Relaxed structures: P42/mnm CoF2(100) on P4/nmm LiOH(001)

5 cells of CoF2(100) on 6 of LiOH(001), with [012] along [120]; the film is strained by +1.5% and −1.4% in the plane and −0.1% along its normal. The learned potential PET-MAD placed the film on the substrate, for up to three pairs of terminations. DFT then relaxed up to 6 Å on each side of the interface, with the rest of the substrate held and the rest of the film rigid, and the same atoms of each slab alone.

The interface (40 Co, 80 F, 60 H, 60 Li and 60 O atoms), relaxed in r2SCAN+rVV10:
300
Lattice="3.5046 7.0091 0 -7.0091 7.0091 0 0 0 53.76" pbc="T T F"
H 0 1.744 6.985
H -3.505 5.248 6.985
H -0.001 5.248 6.985
H -3.505 8.753 6.985
H 0 8.753 6.985
H -3.505 12.258 6.985
O 0.003 1.748 7.941
O -3.501 5.253 7.941
O 0.003 5.253 7.941
O -3.501 8.757 7.941
O 0.003 8.757 7.941
O -3.501 12.262 7.941
Li 0.002 3.501 8.782
Li -1.751 5.254 8.78
Li 1.754 5.254 8.78
Li -3.503 7.006 8.782
Li 0.002 7.006 8.782
Li -5.255 8.759 8.78
Li -1.751 8.759 8.78
Li 1.754 8.759 8.78
Li -3.503 10.51 8.782
Li 0.002 10.51 8.782
Li -1.751 12.263 8.78
Li -3.503 14.015 8.782
O -1.749 3.502 9.624
O -5.253 7.006 9.624
O -1.749 7.006 9.624
O 1.756 7.006 9.624
O -5.253 10.511 9.624
O -1.749 10.511 9.624
H -1.763 3.493 10.584
H 1.742 3.493 10.584
H -5.268 6.998 10.584
H -1.763 6.998 10.584
H 1.742 6.998 10.584
H -1.763 10.502 10.584
H -0.009 1.746 11.061
H -3.513 5.251 11.061
H -0.009 5.251 11.061
H -3.513 8.755 11.061
H -0.009 8.755 11.061
H -3.513 12.26 11.061
O 0 1.752 12.021
O -3.505 5.257 12.021
O 0 5.257 12.021
O -3.505 8.761 12.021
O 0 8.761 12.021
O -3.505 12.266 12.021
Li 0 0 12.863
Li -1.752 1.752 12.863
Li -3.505 3.505 12.863
Li 0 3.505 12.863
Li -5.257 5.257 12.863
Li -1.752 5.257 12.863
Li 1.752 5.257 12.863
Li -3.505 7.009 12.863
Li 0 7.009 12.863
Li -5.257 8.761 12.863
Li -1.752 8.761 12.863
Li -3.505 10.514 12.863
O -1.752 3.505 13.705
O 1.752 3.505 13.705
O -5.257 7.009 13.705
O -1.752 7.009 13.705
O 1.752 7.009 13.705
O -1.752 10.514 13.705
H -1.752 3.505 14.669
H 1.752 3.505 14.669
H -5.257 7.009 14.669
H -1.752 7.009 14.669
H 1.752 7.009 14.669
H -1.752 10.514 14.669
H 0 1.752 15.143
H -3.505 5.257 15.143
H 0 5.257 15.143
H -3.505 8.761 15.143
H 0 8.761 15.143
H -3.505 12.266 15.143
O 0 1.752 16.107
O -3.505 5.257 16.107
O 0 5.257 16.107
O -3.505 8.761 16.107
O 0 8.761 16.107
O -3.505 12.266 16.107
Li 0 0 16.949
Li -1.752 1.752 16.949
Li -3.505 3.505 16.949
Li 0 3.505 16.949
Li -5.257 5.257 16.949
Li -1.752 5.257 16.949
Li 1.752 5.257 16.949
Li -3.505 7.009 16.949
Li 0 7.009 16.949
Li -5.257 8.761 16.949
Li -1.752 8.761 16.949
Li -3.505 10.514 16.949
O -1.752 3.505 17.791
O 1.752 3.505 17.791
O -5.257 7.009 17.791
O -1.752 7.009 17.791
O 1.752 7.009 17.791
O -1.752 10.514 17.791
H -1.752 3.505 18.755
H 1.752 3.505 18.755
H -5.257 7.009 18.755
H -1.752 7.009 18.755
H 1.752 7.009 18.755
H -1.752 10.514 18.755
H 0 1.752 19.23
H -3.505 5.257 19.23
H 0 5.257 19.23
H -3.505 8.761 19.23
H 0 8.761 19.23
H -3.505 12.266 19.23
O 0 1.752 20.193
O -3.505 5.257 20.193
O 0 5.257 20.193
O -3.505 8.761 20.193
O 0 8.761 20.193
O -3.505 12.266 20.193
Li 0 0 21.036
Li -1.752 1.752 21.036
Li -3.505 3.505 21.036
Li 0 3.505 21.036
Li -5.257 5.257 21.036
Li -1.752 5.257 21.036
Li 1.752 5.257 21.036
Li -3.505 7.009 21.036
Li 0 7.009 21.036
Li -5.257 8.761 21.036
Li -1.752 8.761 21.036
Li -3.505 10.514 21.036
O -1.752 3.505 21.878
O 1.752 3.505 21.878
O -5.257 7.009 21.878
O -1.752 7.009 21.878
O 1.752 7.009 21.878
O -1.752 10.514 21.878
H -1.768 3.496 22.838
H 1.727 3.523 22.838
H -5.271 6.995 22.838
H -1.776 7.011 22.838
H 1.764 6.978 22.838
H -1.746 10.491 22.838
H 0.099 1.85 23.258
H -3.438 5.31 23.298
H -0.052 5.337 23.349
H 0.117 8.604 23.258
H -3.614 8.82 23.296
H -3.416 12.123 23.276
O 0.073 1.796 24.217
O 0.065 8.713 24.21
O -3.451 12.226 24.231
O -3.448 5.283 24.258
O 0.021 5.297 24.306
O -3.508 8.792 24.25
Li -1.712 8.759 24.939
Li -1.681 1.747 25.046
Li -3.438 3.486 24.995
Li -6.945 7.008 24.954
Li 0.029 3.53 25.099
Li -5.204 5.239 25.119
Li 1.802 5.268 25.052
Li -3.497 7.034 25.079
Li -5.237 8.787 25.142
Li -3.464 10.517 25.148
Li -1.726 5.283 25.181
Li 0.05 7.023 25.2
O -1.707 3.485 25.878
O -5.26 7.001 25.877
O 1.832 7.023 25.897
O -1.667 10.485 25.876
O -1.749 7.067 25.977
O -5.212 10.534 26
H -1.909 3.416 26.812
H 2.203 6.925 26.776
H -5.183 7.071 26.829
H -1.697 10.171 26.781
H 1.563 3.74 26.905
H -1.794 7.362 26.889
F -2.655 3.67 28.541
F 0.163 5.087 28.476
F 2.971 6.504 28.514
F -4.75 7.882 28.548
F -1.939 9.275 28.523
Co -1.534 4.995 29.413
Co 1.248 6.391 29.413
Co -3.655 9.208 29.438
Co -6.463 7.809 29.462
Co -0.854 10.613 29.453
F -3.416 5.255 30.293
F -0.626 6.653 30.276
F 2.17 8.045 30.299
F -5.535 9.469 30.291
F -2.732 10.864 30.283
F -0.949 3.8 30.918
F 1.853 5.207 30.92
F -5.856 6.601 30.936
F -3.054 8.013 30.931
F -0.255 9.41 30.936
Co -1.917 2.228 31.793
Co 0.885 3.636 31.793
Co -4.014 6.43 31.793
Co -1.214 7.83 31.79
Co -3.32 12.039 31.795
F -0.084 2.073 32.679
F -2.184 6.276 32.68
F 0.614 7.677 32.68
F -4.294 10.484 32.682
F -1.488 11.881 32.679
F -2.542 3.482 33.218
F 0.26 4.885 33.218
F 3.066 6.281 33.222
F -4.645 7.684 33.218
F -1.842 9.086 33.218
Co -1.562 5.025 34.114
Co 1.242 6.426 34.114
Co -6.468 7.828 34.114
Co -3.665 9.23 34.114
Co -0.861 10.632 34.114
F -3.374 5.148 35.031
F -0.571 6.55 35.031
F 2.233 7.952 35.031
F -5.477 9.353 35.031
F -2.674 10.755 35.031
F -0.92 3.748 35.511
F 1.884 5.15 35.511
F -5.826 6.552 35.511
F -3.022 7.954 35.511
F -0.219 9.355 35.511
Co -1.911 2.222 36.428
Co 0.893 3.624 36.428
Co -4.013 6.428 36.428
Co -1.21 7.829 36.428
Co -3.312 12.035 36.428
F -0.098 2.097 37.343
F -2.201 6.303 37.343
F 0.603 7.704 37.343
F -4.304 10.508 37.343
F -1.5 11.91 37.343
F -2.552 3.499 37.826
F 0.251 4.901 37.826
F 3.055 6.303 37.826
F -4.655 7.704 37.826
F -1.851 9.106 37.826
Co -1.562 5.025 38.741
Co 1.242 6.426 38.741
Co -6.468 7.828 38.741
Co -3.665 9.23 38.741
Co -0.861 10.632 38.741
F -3.374 5.148 39.658
F -0.571 6.55 39.658
F 2.233 7.952 39.658
F -5.477 9.353 39.658
F -2.674 10.755 39.658
F -0.92 3.748 40.139
F 1.884 5.15 40.139
F -5.826 6.552 40.139
F -3.022 7.954 40.139
F -0.219 9.355 40.139
Co -1.911 2.222 41.055
Co 0.893 3.624 41.055
Co -4.013 6.428 41.055
Co -1.21 7.829 41.055
Co -3.312 12.035 41.055
F -0.093 2.09 41.969
F -2.196 6.295 41.969
F 0.608 7.697 41.969
F -4.299 10.501 41.969
F -1.495 11.903 41.969
F -2.545 3.488 42.484
F 0.259 4.89 42.484
F 3.062 6.292 42.484
F -4.648 7.694 42.484
F -1.844 9.096 42.484
Co -1.563 5.027 43.391
Co 1.241 6.429 43.391
Co -6.469 7.831 43.391
Co -3.665 9.233 43.391
Co -0.862 10.635 43.391
F -3.394 5.187 44.281
F -0.59 6.589 44.281
F 2.213 7.991 44.281
F -5.497 9.393 44.281
F -2.693 10.795 44.281
F -0.965 3.839 44.876
F 1.839 5.241 44.876
F -5.871 6.643 44.876
F -3.067 8.045 44.876
F -0.264 9.447 44.876
Co -1.893 2.185 45.759
Co 0.91 3.587 45.759
Co -3.996 6.391 45.759
Co -1.192 7.792 45.759
Co -3.295 11.998 45.759
F -0.236 2.374 46.735
F -5.143 5.177 46.735
F -2.339 6.579 46.735
F 0.464 7.981 46.735
F -4.442 10.785 46.735

The strained slab of P42/mnm CoF2(100) alone (40 Co and 80 F atoms), relaxed in r2SCAN+rVV10:
120
Lattice="3.5046 7.0091 0 -7.0091 7.0091 0 0 0 32" pbc="T T F"
F -2.681 3.758 6.848
F 0.123 5.16 6.847
F 2.926 6.563 6.847
F -4.784 7.965 6.846
F -1.98 9.366 6.846
Co -1.542 4.985 7.83
Co 1.262 6.387 7.829
Co -6.448 7.789 7.83
Co -3.644 9.19 7.83
Co -0.841 10.592 7.83
F -3.413 5.222 8.723
F -0.61 6.625 8.722
F 2.194 8.028 8.721
F -5.516 9.43 8.721
F -2.713 10.831 8.722
F -0.938 3.777 9.309
F 1.865 5.179 9.308
F -5.845 6.58 9.309
F -3.041 7.982 9.309
F -0.237 9.384 9.31
Co -1.91 2.218 10.203
Co 0.893 3.62 10.203
Co -4.014 6.423 10.203
Co -1.21 7.825 10.203
Co -3.313 12.031 10.203
F -0.087 2.075 11.108
F -2.191 6.28 11.108
F 0.614 7.682 11.108
F -4.293 10.486 11.109
F -1.49 11.887 11.109
F -2.542 3.479 11.622
F 0.262 4.881 11.623
F 3.066 6.283 11.622
F -4.644 7.684 11.623
F -1.841 9.087 11.622
Co -1.557 5.015 12.532
Co 1.247 6.417 12.532
Co -6.463 7.818 12.532
Co -3.66 9.22 12.532
Co -0.856 10.622 12.532
F -3.369 5.138 13.449
F -0.566 6.54 13.449
F 2.238 7.942 13.449
F -5.472 9.344 13.449
F -2.668 10.745 13.449
F -0.915 3.738 13.93
F 1.889 5.14 13.93
F -5.821 6.542 13.93
F -3.017 7.944 13.93
F -0.214 9.346 13.93
Co -1.905 2.212 14.846
Co 0.898 3.614 14.846
Co -4.008 6.418 14.846
Co -1.204 7.82 14.846
Co -3.307 12.025 14.846
F -0.093 2.087 15.762
F -2.196 6.293 15.762
F 0.608 7.695 15.762
F -4.298 10.498 15.762
F -1.495 11.9 15.762
F -2.547 3.489 16.244
F 0.257 4.891 16.244
F 3.06 6.293 16.244
F -4.65 7.695 16.244
F -1.846 9.096 16.244
Co -1.557 5.015 17.16
Co 1.247 6.417 17.16
Co -6.463 7.818 17.16
Co -3.66 9.22 17.16
Co -0.856 10.622 17.16
F -3.369 5.138 18.076
F -0.566 6.54 18.076
F 2.238 7.942 18.076
F -5.472 9.344 18.076
F -2.668 10.745 18.076
F -0.915 3.738 18.557
F 1.889 5.14 18.557
F -5.821 6.542 18.557
F -3.017 7.944 18.557
F -0.214 9.346 18.557
Co -1.905 2.212 19.473
Co 0.898 3.614 19.473
Co -4.008 6.418 19.473
Co -1.204 7.82 19.473
Co -3.307 12.025 19.473
F -0.088 2.08 20.387
F -2.191 6.286 20.387
F 0.613 7.688 20.387
F -4.294 10.491 20.387
F -1.49 11.893 20.387
F -2.54 3.479 20.903
F 0.264 4.881 20.903
F 3.067 6.282 20.903
F -4.643 7.684 20.903
F -1.839 9.086 20.903
Co -1.557 5.018 21.81
Co 1.246 6.419 21.81
Co -6.464 7.821 21.81
Co -3.66 9.223 21.81
Co -0.856 10.625 21.81
F -3.389 5.178 22.699
F -0.585 6.58 22.699
F 2.219 7.981 22.699
F -5.492 9.383 22.699
F -2.688 10.785 22.699
F -0.959 3.829 23.295
F 1.844 5.231 23.295
F -5.866 6.633 23.295
F -3.062 8.035 23.295
F -0.258 9.437 23.295
Co -1.888 2.175 24.177
Co 0.916 3.577 24.177
Co -3.991 6.381 24.177
Co -1.187 7.783 24.177
Co -3.29 11.988 24.177
F -0.231 2.364 25.153
F -5.138 5.168 25.153
F -2.334 6.569 25.153
F 0.47 7.971 25.153
F -4.437 10.775 25.153
